Crystal record: Ag2SCl6 (C2/m)

This crystal was modelled from K2SCl6 (C2/m; itself a constructed crystal) by replacing K by Ag.

Method
Structure relaxed by r2SCAN in our DFT code. Relaxed separately: the hybrid HSE06 (our DFT code) and PBEsol (our DFT code).

Computing times, on virtual CPUs of a shared AMD EPYC server
Method | k-points | One run
r2SCAN (our DFT code) | 4×4×4 | 38 s on 1 CPU
r2SCAN (VASP) | 4×4×4 | not given
PBEsol (our DFT code) | 4×4×4 | 26 s on 1 CPU
r2SCAN+rVV10 (VASP) | 4×4×4 | not given
HLE17 (VASP) | 4×4×4 | not given
HSE06 (our DFT code) | 4×4×4 | 54 s on 2 CPUs
HISS (our DFT code) | 3×3×3 | 57 s on 1 CPU
One run is the wall time to compute the 9-atom cell from scratch, at fixed geometry with those k-points, plus any analysis of its bands, orbitals and charges, which differs between methods. Semilocal runs correct the energies, forces and stresses of HISS (our DFT code) for a coarse k-mesh, and a single run's time leaves them out.

An atom moved by 1.0 Å as the cell relaxed, so its bonds may not be those that it was built with. A machine-learned potential finds that this structure, once disturbed, distorts and gains at least 31 meV per atom. The formation energy's elemental references include the S8 molecule.

Structure
The crystal is monoclinic (C2/m). Its primitive cell in JSON:
{"lattice_angstrom": [[5.876, -3.4249, 0.139], [5.876, 3.4249, 0.139], [-3.8148, 0.0, 5.0797]], "species": ["S", "Cl", "Cl", "Cl", "Cl", "Cl", "Cl", "Ag", "Ag"], "fractional": [[0.0, 0.0, 0.0], [0.2285, 0.2285, 0.3812], [0.7715, 0.7715, 0.6188], [0.825, 0.3069, 0.8298], [0.175, 0.6931, 0.1702], [0.6931, 0.175, 0.1702], [0.3069, 0.825, 0.8298], [0.2498, 0.2498, 0.8025], [0.7502, 0.7502, 0.1975]]}

Properties
Method | Band gap (eV) | Formation energy (eV/atom) | Volume per atom (Å³) | Mean static permittivity
r2SCAN | 1.77 | −0.366 | 23.12 | n/a
HSE06 | 2.82 | −0.243 | 24.58 | n/a
PBEsol | 1.34 | −0.307 | 22.52 | 17.6

In r2SCAN the gap is indirect; the valence edge is mainly Cl p and Ag d; the conduction edge is mainly Cl p and S p.

Stability
At 0 K, r2SCAN finds it unstable, with imaginary vibration at the zone centre (down to 26i cm⁻¹).